Relaxed structures from a DFT study of an O vacancy holding one H in amorphous In-Ga oxide (In:Ga = 1:2)

They can include metastable forms and reference structures, such as a clean host or a free molecule. Learned potentials proposed many of the starting structures, and made any amorphous part.

A periodic cell (Ga48HIn24O107, charge +1), relaxed in r2SCAN:
180
Lattice="13.1812 0 0 0 13.1812 0 0 0 13.1812" pbc="T T T"
O 8.085 8.611 0.113
Ga 8.182 0.616 0.24
In 1.266 8.74 0.202
In 3.715 10.906 0.256
O 2.833 4.567 0.39
O 1.498 1.959 0.602
O 7.841 5.366 0.649
O 5.219 7.356 0.941
Ga 9.727 8.801 0.87
O 8.516 12.129 0.929
O 8.664 2.201 1.045
In 11.978 6.533 1.024
Ga 4.863 0.672 1.121
In 6.931 3.488 1.115
O 3.305 12.832 1.135
O 1.673 10.627 1.416
Ga 6.865 11.361 1.441
Ga 10.469 11.922 1.428
In 7.228 7.202 1.535
Ga 0.735 12.194 1.682
O 5.129 2.281 1.945
In 10.624 2.277 1.895
O 9.367 7.388 1.993
O 12.262 11.454 2.04
Ga 2.301 4.886 2.118
O 2.098 8.09 2.087
O 10.084 10.151 2.12
O 12.461 8.178 2.229
O 0.543 5.683 2.279
O 4.173 10.079 2.296
Ga 1.1 2.088 2.383
O 12.563 2.855 2.405
O 5.746 12.544 2.365
O 10.371 0.262 2.517
O 7.284 9.953 2.475
O 11.064 5.215 2.588
In 4.249 7.802 2.766
O 1.079 0.332 2.977
Ga 12.059 9.877 2.985
Ga 2.349 9.978 3.123
O 7.064 3.703 3.156
O 3.407 5.845 3.229
O 1.913 3.475 3.259
Ga 12.667 4.49 3.286
Ga 0.761 7.594 3.295
Ga 9.988 6.471 3.429
O 6.217 7.352 3.398
Ga 8.705 10.219 3.543
Ga 4.691 11.45 3.475
In 5.778 2.229 3.896
O 0.61 9.638 3.887
O 10.153 2.471 4.099
O 2.924 11.628 4.075
Ga 9.526 0.509 4.178
O 7.738 1.057 4.223
O 8.449 5.941 4.27
O 3.279 8.832 4.366
In 8.51 3.868 4.548
O 8.702 11.798 4.519
O 8.761 8.704 4.582
O 11.19 10.14 4.586
Ga 1.777 12.951 4.638
H 0.864 6.936 4.689
O 11.006 7.161 4.748
Ga 7.43 7.421 4.718
O 5.919 11.109 4.824
O 5.202 0.501 4.941
Ga 6.936 12.74 4.954
O 12.498 4.4 5.112
In 3.292 5.033 5.112
O 4.837 3.657 5.173
O 0.38 12.201 5.549
O 12.756 1.711 5.623
Ga 11.342 2.943 5.599
Ga 10.437 8.765 5.618
O 2.516 1.076 5.72
O 10.37 0.23 5.844
In 13.058 10.175 5.889
O 9.99 4.356 6.032
Ga 3.084 8.587 6.135
O 3.756 6.816 6.248
O 7.5 3.358 6.342
In 11.574 5.935 6.313
Ga 12.181 13.165 6.322
Ga 4.164 0.709 6.499
O 6.86 7.599 6.477
O 2.079 4.332 6.604
O 12.005 8.549 6.626
In 1.172 2.437 6.774
Ga 5.718 3.569 6.787
O 1.642 9.469 6.842
In 5.574 10.925 6.847
In 9.394 11.711 6.772
O 7.343 12.538 6.816
O 9.37 9.599 6.977
O 11.597 11.383 7.168
Ga 5.322 6.842 7.253
O 4.444 9.221 7.257
O 5.225 1.918 7.423
Ga 9.034 3.388 7.476
O 10.911 2.747 7.57
O 4.384 12.418 7.593
O 13.156 6.418 7.667
Ga 7.965 8.666 7.671
O 5.256 5.026 7.772
O 10.484 6.905 7.878
O 12.308 0.607 8.089
Ga 1.261 5.196 8.072
O 8.806 1.645 8.211
O 7.004 10.159 8.185
In 6.871 0.921 8.312
O 0.249 3.64 8.362
Ga 12.14 7.891 8.375
O 2.03 1.562 8.486
Ga 10.513 0.998 8.63
Ga 1.479 9.897 8.683
O 8.53 4.573 8.794
O 12.858 9.625 8.941
O 1.836 11.696 8.939
O 8.106 7.495 9.016
Ga 11.608 11.084 9.04
O 9.943 12.38 9.003
Ga 11.786 3.47 9.059
O 5.217 7.342 9.052
Ga 4.263 8.922 9.158
Ga 9.533 6.118 9.254
In 0.675 0.179 9.397
O 2.299 5.614 9.475
O 2.548 8.793 9.591
In 3.711 12.169 9.743
O 6.648 2.45 9.84
O 11.008 4.928 9.785
In 4.381 5.358 9.765
Ga 6.689 11.057 9.766
O 4.939 10.466 9.938
O 6.536 12.846 9.918
O 4.157 0.98 10.034
Ga 2.781 2.163 10.064
O 11.145 2.037 10.159
O 11.92 7.562 10.246
Ga 7.538 3.945 10.263
Ga 7.043 7.006 10.431
O 10.646 10.166 10.408
O 12.438 12.203 10.398
O 6.346 5.315 10.529
O 3.403 3.668 10.937
O 1.394 1.325 11.125
O 8.81 6.383 11.058
O 7.891 10.599 11.062
In 9.578 11.872 11.111
In 5.739 1.352 11.329
In 12.128 5.803 11.269
Ga 11.683 8.986 11.375
O 0.295 4.217 11.455
O 6.054 8.209 11.466
Ga 10.022 2.216 11.646
O 8.815 3.621 11.631
O 3.819 6.332 11.582
O 9.016 0.651 11.744
In 1.977 5.453 11.697
O 3.045 12.085 11.771
O 13.154 9.868 12.142
Ga 12.672 11.656 12.149
Ga 6.966 9.595 12.286
In 0.048 2.402 12.41
O 5.846 3.381 12.549
Ga 9.107 5.296 12.51
Ga 4.504 7.71 12.489
Ga 2.375 0.405 12.733
O 3.933 1.549 12.703
O 0.467 6.81 12.671
O 3.224 9.008 12.684
Ga 4.027 3.4 12.774
O 10.91 11.795 12.795
O 10.91 5.324 12.889
O 11.273 2.191 13.012
O 11.042 8.229 12.95
O 6.38 0.502 13.118
O 0.536 12.811 13.124
O 5.871 10.744 13.176

A periodic cell (Ga48HIn24O107, charge +1), relaxed in HSE06:
180
Lattice="13.1812 0 0 0 13.1812 0 0 0 13.1812" pbc="T T T"
O 8.072 8.62 0.13
Ga 8.178 0.614 0.227
In 1.291 8.748 0.186
In 3.726 10.913 0.259
O 2.836 4.567 0.39
O 1.47 1.943 0.606
O 7.845 5.361 0.641
O 5.21 7.35 0.939
Ga 9.715 8.794 0.885
O 8.511 12.137 0.925
O 8.673 2.194 1.034
In 12.001 6.545 1.011
Ga 4.868 0.678 1.121
In 6.947 3.482 1.121
O 3.317 12.834 1.125
O 1.681 10.627 1.419
Ga 6.866 11.367 1.439
Ga 10.466 11.912 1.425
In 7.216 7.186 1.522
Ga 0.732 12.184 1.685
In 10.625 2.244 1.89
O 5.16 2.271 1.955
O 9.327 7.402 2.013
O 12.259 11.446 2.038
Ga 2.299 4.875 2.121
O 2.093 8.092 2.073
O 10.074 10.154 2.122
O 12.443 8.168 2.249
O 0.547 5.674 2.271
O 4.173 10.074 2.296
Ga 1.081 2.079 2.385
O 12.543 2.853 2.413
O 5.736 12.539 2.356
O 10.367 0.25 2.519
O 7.276 9.983 2.495
O 11.075 5.262 2.572
In 4.246 7.791 2.763
O 1.078 0.323 2.981
Ga 12.064 9.875 2.987
Ga 2.352 9.977 3.119
O 1.913 3.456 3.238
O 7.092 3.682 3.158
O 3.396 5.839 3.238
Ga 12.649 4.5 3.272
Ga 0.762 7.601 3.284
Ga 9.988 6.488 3.43
O 6.219 7.35 3.383
Ga 4.695 11.442 3.468
Ga 8.702 10.22 3.551
In 5.79 2.236 3.899
O 0.613 9.64 3.883
O 10.152 2.473 4.099
O 2.927 11.629 4.067
Ga 9.528 0.504 4.184
O 7.746 1.045 4.227
O 8.454 5.938 4.271
O 3.273 8.819 4.353
O 8.709 11.791 4.535
In 8.519 3.876 4.557
O 8.756 8.706 4.585
O 11.196 10.128 4.586
Ga 1.777 12.943 4.646
H 0.863 6.934 4.678
Ga 7.431 7.419 4.705
O 10.981 7.157 4.775
O 5.904 11.135 4.837
O 5.222 0.529 4.955
Ga 6.941 12.746 4.972
O 12.473 4.408 5.093
In 3.306 5.042 5.122
O 4.843 3.664 5.174
Ga 11.345 2.942 5.596
Ga 10.432 8.769 5.626
O 0.374 12.198 5.555
O 2.518 1.058 5.742
O 12.763 1.72 5.651
O 10.38 0.219 5.838
In 13.052 10.173 5.884
O 9.992 4.348 6.041
Ga 3.083 8.595 6.124
O 3.76 6.825 6.243
O 7.503 3.374 6.34
In 11.567 5.932 6.316
Ga 12.184 13.168 6.332
Ga 4.179 0.712 6.502
O 6.854 7.593 6.465
O 2.073 4.336 6.592
O 11.996 8.565 6.636
In 1.185 2.441 6.782
Ga 5.723 3.569 6.788
O 1.639 9.479 6.83
In 9.403 11.707 6.762
O 7.356 12.533 6.827
In 5.571 10.934 6.852
O 9.35 9.601 6.97
Ga 5.323 6.834 7.246
O 4.437 9.24 7.239
O 11.587 11.383 7.175
O 5.247 1.918 7.428
Ga 9.032 3.377 7.475
O 10.903 2.735 7.566
O 13.156 6.423 7.649
O 4.392 12.423 7.594
Ga 7.951 8.663 7.665
O 5.241 5.024 7.766
O 10.498 6.896 7.89
O 12.304 0.592 8.102
Ga 1.254 5.198 8.063
O 8.804 1.634 8.197
O 6.986 10.149 8.183
In 6.88 0.916 8.323
O 0.231 3.654 8.34
Ga 12.146 7.89 8.375
O 2.004 1.584 8.509
Ga 10.509 0.991 8.637
Ga 1.478 9.91 8.67
O 8.537 4.555 8.801
O 12.863 9.627 8.935
Ga 11.774 3.465 9.045
O 5.203 7.346 9.035
O 8.098 7.483 9.002
Ga 11.613 11.083 9.045
O 1.846 11.705 8.95
O 9.949 12.379 9.022
Ga 4.262 8.933 9.132
Ga 9.531 6.106 9.247
In 0.676 0.177 9.399
O 2.291 5.596 9.474
O 2.551 8.808 9.566
O 11.019 4.928 9.781
In 4.367 5.375 9.758
Ga 6.686 11.057 9.761
In 3.715 12.169 9.752
O 6.673 2.428 9.868
O 4.936 10.468 9.923
O 6.518 12.84 9.907
O 4.144 0.978 10.047
Ga 2.772 2.162 10.082
O 11.133 2.044 10.152
Ga 7.537 3.941 10.269
O 11.94 7.564 10.254
Ga 7.042 6.996 10.422
O 10.66 10.168 10.423
O 12.458 12.191 10.398
O 6.335 5.31 10.503
O 3.407 3.671 10.937
O 8.799 6.37 11.046
O 1.383 1.326 11.132
O 7.887 10.609 11.061
In 9.585 11.864 11.113
In 5.722 1.355 11.331
In 12.131 5.801 11.26
Ga 11.683 8.979 11.388
O 0.301 4.234 11.479
O 6.066 8.2 11.467
Ga 10.025 2.213 11.648
O 8.826 3.623 11.628
O 3.807 6.345 11.573
O 9.035 0.642 11.749
In 1.98 5.455 11.704
O 3.063 12.09 11.778
Ga 12.672 11.65 12.149
O 13.149 9.861 12.16
Ga 6.969 9.594 12.282
In 0.054 2.416 12.41
Ga 9.113 5.295 12.503
Ga 4.509 7.712 12.484
O 5.848 3.383 12.571
Ga 2.375 0.401 12.738
O 3.925 1.562 12.711
O 0.477 6.823 12.669
O 3.24 9.02 12.685
Ga 4.032 3.41 12.77
O 10.912 11.8 12.794
O 10.914 5.359 12.876
O 11.284 2.203 13.007
O 11.032 8.236 12.965
O 6.377 0.511 13.107
O 0.549 12.786 13.126
O 5.876 10.739 13.178

A periodic cell (Ga48HIn24O107, net moment 1 μB), relaxed in r2SCAN:
180
Lattice="13.1812 0 0 0 13.1812 0 0 0 13.1812" pbc="T T T"
O 5.843 10.76 0.032
Ga 8.207 0.597 0.245
O 7.974 8.594 0.236
In 3.669 10.823 0.226
In 1.176 8.664 0.271
O 1.586 1.89 0.493
O 2.87 4.479 0.459
O 7.839 5.281 0.667
Ga 9.643 8.785 0.896
O 8.509 12.098 0.916
Ga 4.828 0.589 1.024
In 11.691 6.602 0.992
O 5.229 7.287 0.989
O 8.679 2.185 1.051
In 6.906 3.405 1.095
O 3.264 12.746 1.078
O 1.655 10.546 1.424
Ga 10.468 11.842 1.39
Ga 6.859 11.38 1.471
In 7.238 7.067 1.598
Ga 0.733 12.126 1.649
O 4.754 2.329 1.665
In 10.718 2.211 1.853
O 9.522 7.253 1.951
O 12.555 8.194 2.039
O 12.267 11.371 2.007
O 10.058 10.104 2.128
Ga 2.474 4.801 2.221
O 2.139 8.027 2.157
Ga 1.274 2.017 2.286
O 12.759 2.822 2.304
O 4.165 10.047 2.296
O 5.701 12.6 2.329
O 10.432 0.184 2.44
O 11.111 5.151 2.515
O 0.75 5.563 2.503
O 7.238 10.035 2.585
In 4.282 7.762 2.807
O 1.088 0.284 2.913
Ga 12.077 9.807 2.962
O 6.635 3.554 3.128
Ga 2.346 9.905 3.14
O 2.423 3.164 3.163
Ga 12.655 4.41 3.22
Ga 0.73 7.465 3.228
O 3.587 5.767 3.29
O 6.255 7.406 3.428
Ga 4.66 11.453 3.413
Ga 9.924 6.225 3.48
Ga 8.706 10.195 3.607
In 4.75 2.679 3.688
O 10.265 2.405 3.904
O 0.611 9.556 3.901
Ga 9.628 0.422 4.125
O 8.287 5.715 4.074
O 2.898 11.609 4.053
O 7.925 1.149 4.198
In 8.189 3.393 4.447
O 3.321 8.817 4.404
O 8.768 8.595 4.548
O 8.819 11.783 4.526
O 11.203 10.003 4.559
Ga 1.75 12.943 4.598
Ga 7.475 7.263 4.743
O 10.893 6.977 4.802
O 5.871 11.432 4.795
O 5.092 0.903 4.869
Ga 6.754 13.133 4.894
O 12.507 4.43 5.045
H 1.492 6.447 5.095
O 4.555 3.915 5.309
In 3.079 5.373 5.327
O 0.318 12.225 5.467
O 12.695 1.796 5.626
Ga 11.252 3.045 5.555
Ga 10.432 8.625 5.604
O 2.418 1.098 5.682
In 12.737 6.486 5.694
O 9.67 4.041 5.776
O 10.369 0.279 5.856
In 13.035 10.203 5.875
Ga 3.194 8.719 6.195
Ga 12.169 0.041 6.288
O 7.273 3.236 6.411
O 3.862 6.975 6.435
Ga 4.057 0.774 6.49
O 6.954 7.543 6.512
O 12.126 8.421 6.507
In 9.35 11.742 6.695
O 7.273 12.721 6.712
In 1.082 2.459 6.839
Ga 5.533 3.586 6.822
O 2.04 4.32 6.808
O 1.652 9.498 6.811
In 5.695 11.068 6.822
O 9.428 9.621 6.891
O 11.609 11.389 7.116
O 4.536 9.403 7.283
Ga 8.937 3.42 7.385
Ga 5.449 6.819 7.372
O 5.02 1.968 7.503
O 10.883 2.874 7.549
O 4.336 12.447 7.51
O 0.018 6.41 7.735
Ga 8.086 8.685 7.689
O 5.238 5.034 7.892
O 10.348 7.228 8.027
O 12.283 0.651 8.057
O 7.178 10.292 8.125
In 6.815 1.04 8.239
O 8.786 1.7 8.195
Ga 1.214 5.134 8.279
Ga 12.063 7.828 8.382
O 2.04 1.52 8.462
Ga 10.485 1.055 8.576
O 0.237 3.577 8.57
O 8.51 4.642 8.729
Ga 1.435 9.882 8.65
O 12.805 9.599 8.831
O 1.774 11.691 8.876
O 9.941 12.398 8.946
Ga 11.687 3.556 9.045
Ga 11.574 11.073 8.979
O 5.208 7.377 9.132
O 7.976 7.553 9.058
Ga 4.308 8.987 9.145
Ga 9.484 6.208 9.256
In 0.633 0.178 9.361
O 2.252 5.636 9.644
O 2.59 8.887 9.572
Ga 6.759 11.113 9.741
In 3.656 12.122 9.672
O 6.583 2.514 9.78
O 10.964 5.021 9.801
In 4.334 5.307 9.862
O 5.013 10.524 9.911
O 6.676 12.91 9.863
O 4.182 0.898 9.983
Ga 2.816 2.103 10.049
O 11.101 2.067 10.129
Ga 7.523 3.983 10.183
O 12.092 7.557 10.294
O 10.619 10.145 10.346
O 12.411 12.172 10.362
Ga 6.942 7.03 10.457
O 6.318 5.314 10.574
O 3.39 3.583 10.992
O 1.388 1.254 11.079
O 8.732 6.409 11.067
O 7.877 10.598 11.103
In 9.578 11.874 11.061
In 5.778 1.33 11.271
In 12.153 5.783 11.299
Ga 11.649 8.978 11.344
O 0.287 4.19 11.538
O 5.995 8.229 11.531
Ga 10.003 2.215 11.62
O 8.773 3.6 11.571
O 9.03 0.635 11.746
O 3.814 6.272 11.678
O 2.977 11.957 11.706
In 1.983 5.371 11.845
O 13.121 9.828 12.143
Ga 12.656 11.612 12.11
Ga 6.931 9.601 12.325
In 0.061 2.338 12.38
O 5.833 3.302 12.53
Ga 9.042 5.26 12.458
Ga 2.358 0.3 12.643
O 3.951 1.378 12.558
Ga 4.481 7.664 12.56
O 3.157 8.917 12.74
O 10.838 5.281 12.841
O 0.4 6.732 12.8
O 10.893 11.742 12.756
Ga 4.026 3.206 12.927
O 10.901 8.252 12.884
O 11.279 2.163 12.979
O 6.406 0.516 13.108
O 0.511 12.762 13.099

A periodic cell (Ga48HIn24O107, net moment 1 μB), relaxed in HSE06:
180
Lattice="13.1812 0 0 0 13.1812 0 0 0 13.1812" pbc="T T T"
O 5.846 10.75 0.029
Ga 8.196 0.593 0.234
O 7.97 8.612 0.239
In 3.677 10.832 0.231
In 1.197 8.671 0.264
O 1.555 1.876 0.509
O 2.873 4.481 0.46
O 7.837 5.29 0.653
Ga 9.636 8.784 0.906
O 8.5 12.103 0.913
Ga 4.828 0.598 1.026
O 8.682 2.175 1.04
In 11.71 6.623 0.975
O 5.221 7.298 0.982
In 6.931 3.413 1.092
O 3.273 12.748 1.072
O 1.659 10.546 1.429
Ga 10.464 11.835 1.389
Ga 6.856 11.378 1.467
In 7.228 7.075 1.573
O 4.763 2.324 1.684
Ga 0.73 12.119 1.657
In 10.72 2.181 1.851
O 9.48 7.265 1.958
O 12.263 11.367 2.011
O 2.137 8.031 2.149
O 12.546 8.193 2.054
O 10.048 10.108 2.127
Ga 2.475 4.793 2.226
Ga 1.256 2.014 2.299
O 12.742 2.825 2.314
O 4.165 10.049 2.299
O 5.695 12.594 2.318
O 10.424 0.174 2.439
O 11.13 5.209 2.502
O 0.758 5.561 2.503
O 7.232 10.053 2.596
In 4.285 7.756 2.805
O 1.088 0.277 2.924
Ga 12.091 9.807 2.969
O 6.666 3.54 3.119
Ga 2.35 9.903 3.138
O 2.413 3.159 3.152
Ga 12.647 4.426 3.209
Ga 0.734 7.461 3.217
O 3.578 5.771 3.293
O 6.262 7.388 3.404
Ga 4.663 11.454 3.411
Ga 9.926 6.251 3.475
Ga 8.703 10.192 3.607
In 4.789 2.679 3.69
O 10.271 2.401 3.892
O 0.616 9.563 3.901
O 2.902 11.61 4.05
Ga 9.631 0.418 4.128
O 8.308 5.713 4.095
O 7.936 1.145 4.224
O 3.319 8.807 4.393
In 8.201 3.398 4.452
O 8.763 8.595 4.547
O 8.835 11.773 4.529
O 11.21 9.994 4.559
Ga 1.751 12.933 4.611
Ga 7.475 7.258 4.727
O 10.884 6.982 4.815
O 5.862 11.451 4.803
O 5.108 0.917 4.875
Ga 6.761 13.137 4.918
O 12.487 4.44 5.03
H 1.485 6.425 5.082
O 4.547 3.903 5.303
In 3.079 5.367 5.325
O 0.317 12.221 5.483
Ga 11.262 3.041 5.551
Ga 10.429 8.629 5.609
O 2.423 1.075 5.71
O 12.708 1.803 5.658
In 12.726 6.493 5.688
O 10.386 0.262 5.845
O 9.677 4.01 5.777
In 13.028 10.2 5.87
Ga 3.181 8.72 6.181
Ga 12.176 0.043 6.302
O 7.275 3.281 6.397
O 3.847 6.976 6.423
Ga 4.076 0.772 6.49
O 6.932 7.539 6.493
O 12.122 8.426 6.509
In 9.371 11.731 6.674
O 7.286 12.703 6.722
Ga 5.535 3.587 6.817
O 2.034 4.319 6.801
O 1.649 9.516 6.801
In 5.686 11.069 6.819
In 1.097 2.46 6.854
O 9.401 9.616 6.883
O 11.596 11.379 7.124
O 4.524 9.409 7.26
Ga 8.934 3.407 7.381
Ga 5.432 6.814 7.358
O 5.057 1.959 7.496
O 4.352 12.452 7.516
O 10.877 2.857 7.553
O 0.033 6.424 7.717
Ga 8.053 8.681 7.673
O 5.209 5.034 7.88
O 10.366 7.227 8.049
O 12.278 0.628 8.075
O 7.142 10.271 8.124
O 8.781 1.681 8.163
In 6.824 1.02 8.255
Ga 1.21 5.139 8.269
Ga 12.075 7.829 8.385
O 2.015 1.54 8.493
Ga 10.479 1.049 8.584
O 0.22 3.596 8.555
Ga 1.436 9.895 8.64
O 8.525 4.621 8.736
O 12.81 9.602 8.829
O 1.789 11.7 8.894
Ga 11.676 3.552 9.037
O 7.968 7.532 9.031
Ga 11.577 11.074 8.989
O 9.947 12.397 8.97
O 5.199 7.383 9.112
Ga 4.303 8.993 9.117
Ga 9.486 6.198 9.248
In 0.636 0.175 9.37
O 2.59 8.889 9.543
O 2.246 5.615 9.644
Ga 6.749 11.108 9.734
In 3.664 12.127 9.687
O 6.619 2.486 9.806
O 10.977 5.022 9.801
In 4.321 5.321 9.856
O 5.003 10.524 9.898
O 6.646 12.899 9.86
O 4.167 0.903 9.998
Ga 2.802 2.105 10.078
O 11.08 2.074 10.126
Ga 7.526 3.979 10.187
O 12.112 7.558 10.304
Ga 6.938 7.021 10.435
O 10.635 10.149 10.365
O 12.434 12.159 10.366
O 6.306 5.307 10.541
O 3.395 3.589 10.995
O 8.718 6.397 11.049
O 1.371 1.258 11.094
O 7.873 10.606 11.093
In 9.583 11.865 11.066
In 5.758 1.336 11.275
In 12.159 5.783 11.291
Ga 11.656 8.972 11.355
O 6.007 8.218 11.526
Ga 10.002 2.211 11.628
O 8.782 3.604 11.574
O 0.292 4.206 11.565
O 3.802 6.287 11.667
O 2.998 11.97 11.716
O 9.044 0.626 11.753
In 1.989 5.374 11.848
Ga 12.655 11.606 12.116
O 13.118 9.822 12.164
Ga 6.933 9.6 12.313
In 0.065 2.356 12.391
Ga 9.046 5.268 12.449
O 3.938 1.397 12.571
O 5.837 3.302 12.552
Ga 4.483 7.672 12.55
Ga 2.354 0.3 12.656
O 3.167 8.932 12.74
O 10.839 5.32 12.828
O 0.408 6.747 12.802
O 10.894 11.747 12.757
Ga 4.034 3.22 12.929
O 10.895 8.26 12.895
O 11.287 2.177 12.98
O 6.397 0.523 13.096
O 0.521 12.739 13.106

A periodic cell (Ga48HIn24O107, charge -1), relaxed in r2SCAN:
180
Lattice="13.1812 0 0 0 13.1812 0 0 0 13.1812" pbc="T T T"
O 5.842 10.745 0.028
Ga 8.2 0.605 0.237
O 8.001 8.585 0.208
In 3.662 10.826 0.231
In 1.159 8.682 0.319
O 2.878 4.46 0.442
O 1.572 1.875 0.497
O 7.825 5.298 0.668
Ga 9.668 8.771 0.888
O 8.503 12.107 0.906
Ga 4.846 0.596 1.002
O 8.674 2.19 1.045
In 11.75 6.598 1.016
O 5.251 7.355 0.983
In 6.901 3.415 1.093
O 3.283 12.765 1.073
O 1.667 10.572 1.405
Ga 10.451 11.848 1.382
Ga 6.861 11.368 1.464
O 4.838 2.325 1.648
In 7.246 7.093 1.613
Ga 0.714 12.129 1.653
In 10.722 2.228 1.865
O 9.513 7.267 1.974
O 12.243 11.377 1.965
O 12.592 8.214 2.067
O 10.049 10.109 2.108
Ga 2.502 4.791 2.222
O 2.113 8.06 2.202
Ga 1.28 2.009 2.289
O 12.767 2.814 2.334
O 4.155 10.068 2.298
O 5.72 12.601 2.319
O 10.427 0.195 2.432
O 0.748 5.523 2.384
O 11.133 5.178 2.531
O 7.258 10.022 2.566
In 4.265 7.761 2.808
O 1.071 0.277 2.924
Ga 12.1 9.833 2.972
O 2.49 3.12 3.117
O 6.653 3.564 3.13
Ga 12.685 4.421 3.236
O 3.645 5.766 3.239
Ga 2.332 9.935 3.153
Ga 0.748 7.388 3.288
O 6.245 7.424 3.431
Ga 4.664 11.472 3.409
Ga 9.935 6.238 3.505
Ga 8.724 10.195 3.6
In 4.781 2.65 3.672
O 10.268 2.416 3.913
O 0.598 9.836 3.897
Ga 9.637 0.451 4.12
O 8.28 5.725 4.07
O 2.925 11.65 4.068
O 7.929 1.158 4.205
O 3.317 8.848 4.406
In 8.175 3.399 4.469
O 11.158 10.007 4.542
O 8.796 11.801 4.51
O 8.739 8.617 4.57
Ga 1.752 12.957 4.613
Ga 7.466 7.269 4.739
O 5.889 11.406 4.783
O 5.122 0.872 4.857
H 1.446 5.285 4.871
O 10.843 6.968 4.873
Ga 6.794 13.094 4.883
O 12.445 4.472 5.043
O 4.632 3.895 5.29
In 3.091 5.254 5.341
In 12.85 6.628 5.548
Ga 11.253 3.099 5.574
Ga 10.414 8.627 5.621
O 0.344 12.288 5.557
O 2.442 1.136 5.663
O 12.716 1.855 5.679
O 10.383 0.281 5.839
O 9.637 4.041 5.793
In 13.014 10.253 5.871
Ga 3.155 8.708 6.186
Ga 12.176 0.11 6.314
O 3.793 6.944 6.399
Ga 4.072 0.761 6.461
O 7.268 3.187 6.452
O 6.913 7.547 6.503
O 12.101 8.481 6.519
In 9.368 11.742 6.677
O 7.284 12.699 6.712
Ga 5.529 3.575 6.85
O 1.631 9.508 6.811
In 5.674 11.048 6.804
In 1.138 2.518 6.86
O 9.4 9.624 6.908
O 2.312 4.228 7.1
O 11.583 11.402 7.13
Ga 5.392 6.827 7.339
O 4.519 9.371 7.265
Ga 8.934 3.412 7.408
O 5.01 1.947 7.504
O 4.321 12.43 7.489
O 10.866 2.89 7.56
O 0.116 6.459 7.625
Ga 8.044 8.684 7.679
O 5.241 5.047 7.885
O 12.247 0.657 8.095
O 10.37 7.217 8.051
O 7.126 10.27 8.129
In 6.821 1.038 8.216
O 8.792 1.685 8.215
Ga 1.241 5.169 8.301
Ga 12.096 7.805 8.346
O 2 1.488 8.473
Ga 10.471 1.042 8.625
O 0.219 3.63 8.569
Ga 1.421 9.882 8.65
O 8.505 4.639 8.746
O 12.798 9.597 8.851
O 1.758 11.69 8.884
Ga 11.677 3.565 9.048
O 7.968 7.544 9.044
Ga 11.555 11.054 8.987
O 9.925 12.385 8.973
O 5.176 7.377 9.109
Ga 4.295 8.993 9.136
Ga 9.483 6.206 9.26
In 0.61 0.169 9.379
O 2.581 8.898 9.575
O 2.202 5.723 9.715
Ga 6.74 11.116 9.736
In 3.638 12.126 9.665
O 6.588 2.513 9.764
O 10.95 5.015 9.827
In 4.295 5.334 9.842
O 6.662 12.912 9.845
O 4.992 10.531 9.905
O 4.169 0.898 9.972
Ga 2.803 2.104 10.027
O 11.098 2.079 10.152
Ga 7.505 3.99 10.198
O 12.142 7.54 10.277
Ga 6.934 7.026 10.446
O 10.614 10.124 10.363
O 12.394 12.16 10.371
O 6.292 5.32 10.556
O 3.396 3.591 10.943
O 1.382 1.263 11.083
O 8.72 6.414 11.068
O 7.863 10.605 11.094
In 9.571 11.865 11.069
In 5.772 1.327 11.247
In 12.149 5.782 11.31
Ga 11.677 8.957 11.329
O 5.989 8.239 11.505
Ga 9.994 2.231 11.639
O 8.765 3.615 11.584
O 0.291 4.203 11.57
O 9.029 0.645 11.742
O 3.844 6.253 11.709
O 2.982 11.97 11.709
In 1.974 5.417 11.879
O 13.125 9.827 12.148
Ga 12.646 11.606 12.12
Ga 6.937 9.591 12.321
In 0.059 2.345 12.384
O 3.948 1.402 12.547
O 5.856 3.304 12.499
Ga 9.042 5.279 12.471
Ga 2.357 0.312 12.647
Ga 4.482 7.679 12.557
O 3.141 8.914 12.749
O 10.881 11.753 12.749
O 0.404 6.755 12.806
Ga 4.042 3.238 12.858
O 10.836 5.302 12.86
O 10.934 8.235 12.884
O 11.276 2.182 12.993
O 6.404 0.496 13.072
O 0.507 12.762 13.095
